Relaxed structures: AuIn2 with Sb on 3 of 14 In sites

The cell and atoms relaxed within their starting symmetry. The learned potential PET-MAD chose the sites of any additives.

The crystal (Au7In11Sb3), relaxed in r2SCAN:
{"group": "R3", "cell": {"a": 12.406, "c": 11.48}, "sites": [["Au", "3a", 0, 0, 0.7102], ["Au", "9b", 0.0482, 0.8104, 0.3798], ["Au", "9b", 0.1466, 0.4302, 0.7166], ["In", "3a", 0, 0, 0.454], ["In", "3a", 0, 0, 0.96], ["In", "9b", 0.0509, 0.8163, 0.1318], ["In", "9b", 0.1394, 0.4284, 0.467], ["In", "9b", 0.1416, 0.4256, 0.9664], ["Sb", "9b", 0.046, 0.8084, 0.6303]]}
